Relaxed structures: P63/mmc Cr2AlC(0001) on P63/mmc Mg(0001)

16 cells of Cr2AlC(0001) on 13 of Mg(0001), with [2-1-10] along [7-5-20]; the film is strained by +0.3% and +0.3% in the plane and −0.4% along its normal. The learned potential PET-MAD placed the film on the substrate, for up to three pairs of terminations. DFT then relaxed up to 6 Å on each side of the interface, with the rest of the substrate held and the rest of the film rigid, and the same atoms of each slab alone.

The interface (32 Al, 32 C, 64 Cr and 65 Mg atoms), relaxed in r2SCAN+rVV10:
193
Lattice="-3.1418 10.8834 0 -7.8544 -8.1625 0 0 0 38.4" pbc="T T F"
Mg -7.854 -4.534 7.523
Mg -4.713 -4.534 7.523
Mg -9.425 -1.814 7.523
Mg -6.283 -1.814 7.523
Mg -3.142 -1.814 7.523
Mg -7.854 0.907 7.523
Mg -4.713 0.907 7.523
Mg -1.571 0.907 7.523
Mg -9.425 3.628 7.523
Mg -6.283 3.628 7.523
Mg -3.142 3.628 7.523
Mg -4.713 6.349 7.523
Mg -3.142 9.07 7.523
Mg -7.853 -6.35 10.139
Mg -6.282 -3.629 10.139
Mg -7.853 -0.908 10.139
Mg -4.711 -0.908 10.139
Mg -1.57 -0.908 10.139
Mg -9.424 1.813 10.139
Mg -6.282 1.813 10.139
Mg -3.14 1.813 10.139
Mg -7.853 4.534 10.139
Mg -4.711 4.534 10.139
Mg -1.57 4.534 10.139
Mg -6.282 7.254 10.139
Mg -3.14 7.254 10.139
Mg -7.854 -4.535 12.736
Mg -4.713 -4.535 12.736
Mg -9.425 -1.814 12.736
Mg -6.284 -1.814 12.736
Mg -3.142 -1.814 12.736
Mg -7.854 0.907 12.736
Mg -4.713 0.907 12.736
Mg -1.571 0.907 12.736
Mg -9.425 3.628 12.736
Mg -6.284 3.628 12.736
Mg -3.142 3.628 12.736
Mg -4.713 6.349 12.736
Mg -3.142 9.069 12.736
Mg -7.833 -6.404 15.288
Mg -6.294 -3.631 15.325
Mg -7.908 -0.899 15.291
Mg -4.77 -0.898 15.33
Mg -1.569 -0.923 15.292
Mg -9.424 1.817 15.293
Mg -3.148 1.77 15.319
Mg -6.305 1.853 15.325
Mg -1.553 4.489 15.332
Mg -7.81 4.58 15.331
Mg -4.658 4.557 15.325
Mg -6.258 7.3 15.286
Mg -3.134 7.266 15.292
Mg -7.765 -4.863 17.895
Mg -4.54 -4.259 17.884
Mg -9.626 -1.956 17.92
Mg -6.628 -1.807 17.909
Mg -3.189 -1.572 17.919
Mg -7.938 0.846 17.919
Mg -1.475 0.793 17.916
Mg -3.088 3.444 17.943
Mg -9.145 3.525 17.919
Mg -6.093 3.762 17.945
Mg -4.695 6.528 17.911
Mg -3.101 9.076 17.921
Mg -4.865 0.962 17.952
Cr -1.124 -0.705 20.244
Cr -9.344 1.392 20.244
Cr -4.632 2.713 20.236
Cr -3.417 7.457 20.237
Cr -7.042 -6.755 20.294
Cr -3.069 -2.812 20.279
Cr -5.734 -2.094 20.347
Cr -8.48 -1.341 20.275
Cr -3.812 -0.036 20.27
Cr -6.559 0.648 20.265
Cr -1.866 2.085 20.264
Cr -7.422 3.39 20.28
Cr -2.636 4.787 20.268
Cr -5.448 5.408 20.265
Cr -5.08 -4.811 20.366
Cr -7.74 -4.014 20.354
C -2.658 -1.183 21.286
C -5.378 -0.468 21.302
C -8.15 0.248 21.282
C -0.733 0.897 21.285
C -3.441 1.586 21.259
C -6.201 2.254 21.264
C -8.988 2.954 21.298
C -1.481 3.656 21.309
C -4.229 4.3 21.261
C -6.998 4.953 21.319
C -2.235 6.364 21.286
C -4.996 6.99 21.28
C -3.057 9.06 21.258
C -6.635 -5.217 21.376
C -4.602 -3.231 21.367
C -7.337 -2.457 21.361
Cr -8.201 -5.671 22.4
Cr -6.192 -3.634 22.437
Cr -8.946 -2.921 22.393
Cr -4.2 -1.605 22.393
Cr -6.955 -0.88 22.392
Cr -9.725 -0.214 22.352
Cr -2.277 0.442 22.357
Cr -5.003 1.133 22.357
Cr -7.771 1.81 22.361
Cr -10.545 2.479 22.357
Cr -3.064 3.175 22.358
Cr -5.801 3.824 22.363
Cr -8.576 4.5 22.405
Cr -3.83 5.879 22.356
Cr -6.566 6.525 22.398
Cr -4.611 8.585 22.352
Al -6.997 -6.817 24.464
Al -5.009 -4.779 24.473
Al -7.777 -4.087 24.473
Al -3.039 -2.738 24.461
Al -5.795 -2.035 24.472
Al -8.547 -1.349 24.46
Al -1.097 -0.695 24.452
Al -3.838 -0.005 24.459
Al -6.582 0.69 24.459
Al -9.34 1.36 24.453
Al -1.893 2.028 24.461
Al -4.621 2.712 24.456
Al -7.369 3.39 24.461
Al -2.66 4.754 24.457
Al -5.393 5.42 24.461
Al -3.437 7.472 24.451
Cr -8.158 -5.679 26.536
Cr -6.194 -3.638 26.536
Cr -8.943 -2.958 26.536
Cr -4.231 -1.597 26.536
Cr -6.98 -0.917 26.536
Cr -9.729 -0.237 26.536
Cr -2.267 0.443 26.536
Cr -5.016 1.124 26.536
Cr -7.765 1.804 26.536
Cr -10.514 2.484 26.536
Cr -3.053 3.164 26.536
Cr -5.801 3.844 26.536
Cr -8.55 4.525 26.536
Cr -3.838 5.885 26.536
Cr -6.587 6.565 26.536
Cr -4.623 8.606 26.536
C -6.588 -5.224 27.614
C -4.625 -3.184 27.614
C -7.374 -2.503 27.614
C -2.661 -1.143 27.614
C -5.41 -0.463 27.614
C -8.159 0.217 27.614
C -0.697 0.898 27.614
C -3.447 1.578 27.614
C -6.196 2.258 27.614
C -8.944 2.938 27.614
C -1.483 3.618 27.614
C -4.232 4.299 27.614
C -6.981 4.979 27.614
C -2.268 6.339 27.614
C -5.017 7.019 27.614
C -3.054 9.06 27.614
Cr -6.981 -6.812 28.669
Cr -5.017 -4.771 28.669
Cr -7.766 -4.091 28.669
Cr -3.054 -2.731 28.669
Cr -5.803 -2.051 28.669
Cr -8.552 -1.371 28.669
Cr -1.09 -0.69 28.669
Cr -3.839 -0.01 28.669
Cr -6.588 0.67 28.669
Cr -9.337 1.35 28.669
Cr -1.875 2.031 28.669
Cr -4.625 2.711 28.669
Cr -7.374 3.391 28.669
Cr -2.661 4.751 28.669
Cr -5.41 5.432 28.669
Cr -3.446 7.472 28.669
Al -8.162 -5.674 30.842
Al -6.198 -3.633 30.842
Al -8.947 -2.953 30.842
Al -4.234 -1.592 30.842
Al -6.983 -0.912 30.842
Al -9.732 -0.232 30.842
Al -2.271 0.448 30.842
Al -5.02 1.128 30.842
Al -7.769 1.809 30.842
Al -10.518 2.489 30.842
Al -3.056 3.169 30.842
Al -5.805 3.849 30.842
Al -8.554 4.529 30.842
Al -3.842 5.89 30.842
Al -6.591 6.57 30.842
Al -4.627 8.611 30.842

The strained slab of P63/mmc Cr2AlC(0001) alone (32 Al, 32 C and 64 Cr atoms), relaxed in r2SCAN+rVV10:
128
Lattice="-3.1418 10.8834 0 -7.8544 -8.1625 0 0 0 24" pbc="T T F"
Cr -6.981 -6.816 6.742
Cr -5.018 -4.776 6.742
Cr -7.766 -4.096 6.742
Cr -3.054 -2.735 6.742
Cr -5.803 -2.055 6.742
Cr -8.552 -1.375 6.742
Cr -1.09 -0.695 6.742
Cr -3.84 -0.014 6.742
Cr -6.588 0.666 6.742
Cr -9.338 1.346 6.741
Cr -1.876 2.026 6.742
Cr -4.625 2.706 6.742
Cr -7.374 3.387 6.742
Cr -2.661 4.747 6.742
Cr -5.41 5.427 6.742
Cr -3.447 7.468 6.742
C -6.588 -5.23 7.743
C -4.625 -3.189 7.743
C -7.374 -2.509 7.743
C -2.661 -1.148 7.743
C -5.41 -0.468 7.743
C -8.16 0.212 7.743
C -0.698 0.892 7.743
C -3.447 1.572 7.743
C -6.196 2.253 7.743
C -8.945 2.933 7.742
C -1.483 3.613 7.743
C -4.232 4.293 7.743
C -6.981 4.973 7.743
C -2.268 6.334 7.743
C -5.018 7.014 7.743
C -3.054 9.055 7.743
Cr -8.16 -5.687 8.828
Cr -6.197 -3.646 8.828
Cr -8.946 -2.966 8.828
Cr -4.233 -1.605 8.828
Cr -6.982 -0.925 8.828
Cr -9.731 -0.245 8.828
Cr -2.269 0.435 8.828
Cr -5.019 1.115 8.828
Cr -7.768 1.796 8.828
Cr -10.517 2.476 8.828
Cr -3.055 3.156 8.828
Cr -5.804 3.836 8.828
Cr -8.553 4.516 8.828
Cr -3.84 5.877 8.828
Cr -6.59 6.557 8.828
Cr -4.626 8.598 8.828
Al -6.981 -6.817 10.913
Al -5.018 -4.776 10.912
Al -7.767 -4.096 10.913
Al -3.054 -2.736 10.913
Al -5.803 -2.055 10.913
Al -8.552 -1.375 10.913
Al -1.09 -0.695 10.913
Al -3.839 -0.015 10.913
Al -6.588 0.666 10.913
Al -9.337 1.346 10.913
Al -1.876 2.026 10.913
Al -4.625 2.706 10.913
Al -7.374 3.386 10.912
Al -2.661 4.747 10.913
Al -5.41 5.427 10.913
Al -3.447 7.468 10.913
Cr -8.16 -5.687 12.993
Cr -6.196 -3.647 12.993
Cr -8.945 -2.966 12.993
Cr -4.232 -1.606 12.993
Cr -6.982 -0.926 12.993
Cr -9.731 -0.246 12.993
Cr -2.269 0.435 12.993
Cr -5.018 1.115 12.993
Cr -7.767 1.795 12.993
Cr -10.516 2.475 12.993
Cr -3.054 3.156 12.993
Cr -5.803 3.836 12.993
Cr -8.552 4.516 12.993
Cr -3.84 5.876 12.993
Cr -6.589 6.557 12.993
Cr -4.625 8.597 12.993
C -6.59 -5.233 14.072
C -4.627 -3.192 14.072
C -7.376 -2.512 14.072
C -2.663 -1.152 14.072
C -5.412 -0.472 14.072
C -8.161 0.209 14.072
C -0.699 0.889 14.072
C -3.448 1.569 14.072
C -6.197 2.249 14.072
C -8.946 2.929 14.072
C -1.485 3.61 14.072
C -4.234 4.29 14.072
C -6.983 4.97 14.072
C -2.27 6.33 14.072
C -5.019 7.011 14.072
C -3.056 9.051 14.072
Cr -6.983 -6.821 15.126
Cr -5.019 -4.78 15.126
Cr -7.768 -4.1 15.126
Cr -3.056 -2.74 15.126
Cr -5.805 -2.059 15.126
Cr -8.554 -1.379 15.126
Cr -1.092 -0.699 15.126
Cr -3.841 -0.019 15.126
Cr -6.59 0.662 15.126
Cr -9.339 1.342 15.126
Cr -1.877 2.022 15.126
Cr -4.627 2.702 15.126
Cr -7.375 3.382 15.126
Cr -2.663 4.743 15.126
Cr -5.412 5.423 15.126
Cr -3.448 7.464 15.126
Al -8.163 -5.682 17.299
Al -6.2 -3.642 17.299
Al -8.949 -2.962 17.299
Al -4.236 -1.601 17.299
Al -6.985 -0.921 17.299
Al -9.734 -0.241 17.299
Al -2.273 0.44 17.299
Al -5.022 1.12 17.299
Al -7.771 1.8 17.299
Al -10.52 2.48 17.299
Al -3.058 3.16 17.299
Al -5.807 3.841 17.299
Al -8.556 4.521 17.299
Al -3.843 5.881 17.299
Al -6.593 6.561 17.299
Al -4.629 8.602 17.299

The interface (32 Al, 32 C, 64 Cr and 65 Mg atoms), relaxed in r2SCAN+rVV10:
193
Lattice="-3.1418 10.8834 0 -7.8544 -8.1625 0 0 0 38.4" pbc="T T F"
Mg -7.854 -4.534 7.54
Mg -4.713 -4.534 7.54
Mg -9.425 -1.814 7.54
Mg -6.283 -1.814 7.54
Mg -3.142 -1.814 7.54
Mg -7.854 0.907 7.54
Mg -4.713 0.907 7.54
Mg -1.571 0.907 7.54
Mg -9.425 3.628 7.54
Mg -6.283 3.628 7.54
Mg -3.142 3.628 7.54
Mg -4.713 6.349 7.54
Mg -3.142 9.07 7.54
Mg -7.853 -6.35 10.156
Mg -6.282 -3.629 10.156
Mg -7.853 -0.908 10.156
Mg -4.711 -0.908 10.156
Mg -1.57 -0.908 10.156
Mg -9.424 1.813 10.156
Mg -6.282 1.813 10.156
Mg -3.14 1.813 10.156
Mg -7.853 4.534 10.156
Mg -4.711 4.534 10.156
Mg -1.57 4.534 10.156
Mg -6.282 7.254 10.156
Mg -3.14 7.254 10.156
Mg -7.854 -4.535 12.753
Mg -4.713 -4.535 12.753
Mg -9.425 -1.814 12.753
Mg -6.284 -1.814 12.753
Mg -3.142 -1.814 12.753
Mg -7.854 0.907 12.753
Mg -4.713 0.907 12.753
Mg -1.571 0.907 12.753
Mg -9.425 3.628 12.753
Mg -6.284 3.628 12.753
Mg -3.142 3.628 12.753
Mg -4.713 6.349 12.753
Mg -3.142 9.069 12.753
Mg -7.887 -6.362 15.294
Mg -6.293 -3.613 15.326
Mg -7.827 -0.905 15.297
Mg -4.688 -0.861 15.313
Mg -1.565 -0.919 15.318
Mg -9.45 1.788 15.291
Mg -6.296 1.846 15.291
Mg -3.146 1.836 15.296
Mg -7.914 4.534 15.322
Mg -4.728 4.523 15.321
Mg -1.557 4.518 15.296
Mg -6.289 7.249 15.325
Mg -3.122 7.204 15.309
Mg -7.853 0.96 17.763
Mg -7.801 -4.658 17.899
Mg -4.761 -4.501 17.881
Mg -9.151 -1.941 17.875
Mg -3.096 -1.843 17.878
Mg -6.093 -1.698 17.868
Mg -1.71 0.868 17.9
Mg -4.753 1.175 17.885
Mg -9.666 3.473 17.869
Mg -3.068 3.699 17.902
Mg -6.45 3.761 17.869
Mg -4.705 6.259 17.876
Mg -3.158 8.822 17.851
Al -4.395 -2.626 20.334
Al -6.658 5.568 20.34
Al -4.77 7.686 20.344
Al -8.21 -6.644 20.353
Al -6.272 -4.643 20.366
Al -7.181 -1.93 20.392
Al -2.4 -0.565 20.372
Al -5.197 0.018 20.381
Al -10.593 1.564 20.408
Al -3.18 2.12 20.35
Al -5.89 2.777 20.391
Al -8.545 3.528 20.39
Al -1.261 4.251 20.351
Al -3.988 4.93 20.369
Al -2.078 7.033 20.394
Al -7.892 0.789 20.466
Cr -7.888 -5.089 22.405
Cr -5.931 -3.053 22.416
Cr -8.685 -2.364 22.422
Cr -3.967 -1.015 22.417
Cr -6.717 -0.337 22.443
Cr -9.461 0.359 22.447
Cr -1.995 1.031 22.404
Cr -4.747 1.7 22.418
Cr -7.489 2.387 22.443
Cr -10.235 3.077 22.426
Cr -2.788 3.752 22.401
Cr -5.53 4.429 22.416
Cr -8.275 5.108 22.419
Cr -3.572 6.484 22.42
Cr -6.319 7.154 22.408
Cr -4.353 9.201 22.42
C -6.708 -6.215 23.48
C -4.746 -4.181 23.474
C -7.501 -3.502 23.476
C -2.784 -2.14 23.475
C -5.533 -1.467 23.488
C -8.287 -0.783 23.501
C -0.817 -0.094 23.479
C -3.564 0.576 23.476
C -6.312 1.255 23.498
C -9.064 1.946 23.503
C -1.605 2.622 23.466
C -4.352 3.296 23.474
C -7.096 3.982 23.489
C -2.398 5.341 23.476
C -5.142 6.023 23.474
C -3.181 8.068 23.492
Cr -8.282 -6.669 24.54
Cr -6.319 -4.632 24.541
Cr -4.352 -2.597 24.542
Cr -2.388 -0.552 24.541
Cr -3.172 2.166 24.537
Cr -5.917 2.848 24.549
Cr -1.217 4.206 24.537
Cr -3.963 4.887 24.539
Cr -6.708 5.572 24.542
Cr -4.752 7.61 24.543
Cr -7.106 -1.921 24.551
Cr -5.132 0.122 24.55
Cr -7.887 0.806 24.562
Cr -8.672 3.535 24.553
Cr -2.005 6.926 24.552
Cr -2.787 9.656 24.553
Al -7.888 -5.087 26.623
Al -5.925 -3.046 26.623
Al -8.674 -2.366 26.623
Al -3.961 -1.006 26.623
Al -6.71 -0.325 26.623
Al -9.459 0.355 26.623
Al -1.997 1.035 26.623
Al -4.746 1.715 26.623
Al -7.495 2.395 26.623
Al -10.245 3.076 26.623
Al -2.783 3.756 26.623
Al -5.532 4.436 26.623
Al -8.281 5.116 26.623
Al -3.568 6.477 26.623
Al -6.317 7.157 26.623
Al -4.354 9.197 26.623
Cr -8.28 -6.67 28.721
Cr -6.316 -4.63 28.721
Cr -9.065 -3.95 28.721
Cr -4.353 -2.589 28.721
Cr -7.102 -1.909 28.721
Cr -9.851 -1.229 28.721
Cr -2.389 -0.548 28.721
Cr -5.138 0.132 28.721
Cr -7.887 0.812 28.721
Cr -10.636 1.492 28.721
Cr -3.175 2.172 28.721
Cr -5.924 2.853 28.721
Cr -8.673 3.533 28.721
Cr -3.96 4.893 28.721
Cr -6.709 5.573 28.721
Cr -4.745 7.614 28.721
C -6.71 -6.219 29.812
C -4.746 -4.178 29.812
C -7.495 -3.498 29.812
C -2.783 -2.137 29.812
C -5.532 -1.457 29.812
C -8.281 -0.777 29.812
C -0.819 -0.097 29.812
C -3.568 0.584 29.812
C -6.317 1.264 29.812
C -9.066 1.944 29.812
C -1.605 2.624 29.812
C -4.354 3.304 29.812
C -7.103 3.985 29.812
C -2.39 5.345 29.812
C -5.139 6.025 29.812
C -3.176 8.066 29.812
Cr -7.887 -5.085 30.817
Cr -5.923 -3.044 30.817
Cr -8.672 -2.364 30.817
Cr -3.96 -1.003 30.817
Cr -6.709 -0.323 30.817
Cr -9.458 0.357 30.817
Cr -1.996 1.037 30.817
Cr -4.745 1.717 30.817
Cr -7.494 2.398 30.817
Cr -10.243 3.078 30.817
Cr -2.782 3.758 30.817
Cr -5.531 4.438 30.817
Cr -8.28 5.119 30.817
Cr -3.567 6.479 30.817
Cr -6.316 7.159 30.817
Cr -4.353 9.2 30.817

The strained slab of P63/mmc Cr2AlC(0001) alone (32 Al, 32 C and 64 Cr atoms), relaxed in r2SCAN+rVV10:
128
Lattice="-3.1418 10.8834 0 -7.8544 -8.1625 0 0 0 24" pbc="T T F"
Al -6.317 -4.644 6.833
Al -4.355 -2.605 6.832
Al -7.105 -1.923 6.833
Al -2.391 -0.564 6.833
Al -5.142 0.115 6.833
Al -7.889 0.797 6.833
Al -0.429 1.476 6.833
Al -3.179 2.158 6.834
Al -5.927 2.838 6.832
Al -8.677 3.518 6.835
Al -1.213 4.196 6.833
Al -3.959 4.878 6.833
Al -6.712 5.558 6.833
Al -1.999 6.919 6.832
Al -4.749 7.599 6.834
Al -2.786 9.64 6.833
Cr -7.891 -5.102 8.901
Cr -5.926 -3.061 8.901
Cr -8.676 -2.381 8.901
Cr -3.964 -1.02 8.901
Cr -6.713 -0.34 8.902
Cr -9.462 0.34 8.901
Cr -1.999 1.02 8.901
Cr -4.749 1.701 8.901
Cr -7.497 2.38 8.901
Cr -10.246 3.061 8.902
Cr -2.785 3.741 8.902
Cr -5.535 4.421 8.901
Cr -8.284 5.102 8.901
Cr -3.57 6.462 8.901
Cr -6.319 7.142 8.902
Cr -4.356 9.183 8.902
C -6.712 -6.235 9.967
C -4.749 -4.194 9.967
C -7.498 -3.514 9.966
C -2.785 -2.154 9.967
C -5.534 -1.473 9.967
C -8.283 -0.793 9.967
C -0.822 -0.113 9.967
C -3.571 0.567 9.966
C -6.32 1.247 9.967
C -9.069 1.928 9.967
C -1.607 2.608 9.967
C -4.356 3.288 9.967
C -7.105 3.968 9.967
C -2.392 5.329 9.967
C -5.141 6.009 9.967
C -3.178 8.05 9.967
Cr -6.32 -4.647 11.03
Cr -4.355 -2.607 11.03
Cr -7.104 -1.927 11.03
Cr -2.393 -0.566 11.03
Cr -5.142 0.114 11.03
Cr -7.891 0.794 11.03
Cr -0.428 1.474 11.03
Cr -3.177 2.154 11.03
Cr -5.926 2.834 11.03
Cr -8.675 3.515 11.03
Cr -1.214 4.195 11.03
Cr -3.964 4.875 11.03
Cr -6.712 5.556 11.03
Cr -1.999 6.916 11.03
Cr -4.748 7.596 11.03
Cr -2.785 9.637 11.03
Al -7.89 -5.1 13.106
Al -5.926 -3.06 13.106
Al -8.675 -2.379 13.106
Al -3.963 -1.019 13.106
Al -6.712 -0.339 13.106
Al -9.461 0.342 13.106
Al -1.999 1.022 13.106
Al -4.748 1.702 13.106
Al -7.497 2.382 13.106
Al -10.246 3.062 13.106
Al -2.785 3.743 13.106
Al -5.534 4.423 13.106
Al -8.283 5.103 13.106
Al -3.57 6.463 13.106
Al -6.319 7.144 13.106
Al -4.356 9.184 13.106
Cr -6.318 -4.643 15.203
Cr -4.355 -2.602 15.203
Cr -7.104 -1.922 15.203
Cr -2.391 -0.562 15.203
Cr -5.14 0.119 15.203
Cr -7.889 0.799 15.203
Cr -0.427 1.479 15.203
Cr -3.176 2.159 15.203
Cr -5.926 2.839 15.203
Cr -8.675 3.52 15.203
Cr -1.213 4.2 15.203
Cr -3.962 4.88 15.203
Cr -6.711 5.56 15.203
Cr -1.998 6.921 15.203
Cr -4.747 7.601 15.203
Cr -2.784 9.642 15.203
C -6.712 -6.232 16.294
C -4.748 -4.191 16.294
C -7.497 -3.511 16.294
C -2.785 -2.151 16.294
C -5.534 -1.47 16.294
C -8.283 -0.79 16.294
C -0.821 -0.11 16.294
C -3.57 0.57 16.294
C -6.319 1.25 16.294
C -9.068 1.931 16.294
C -1.606 2.611 16.294
C -4.355 3.291 16.294
C -7.104 3.971 16.294
C -2.392 5.332 16.294
C -5.141 6.012 16.294
C -3.177 8.053 16.294
Cr -7.889 -5.098 17.299
Cr -5.925 -3.057 17.299
Cr -8.674 -2.377 17.299
Cr -3.962 -1.017 17.299
Cr -6.711 -0.336 17.299
Cr -9.46 0.344 17.299
Cr -1.998 1.024 17.299
Cr -4.747 1.704 17.299
Cr -7.496 2.385 17.299
Cr -10.245 3.065 17.299
Cr -2.783 3.745 17.299
Cr -5.532 4.425 17.299
Cr -8.281 5.105 17.299
Cr -3.569 6.466 17.299
Cr -6.318 7.146 17.299
Cr -4.354 9.187 17.299
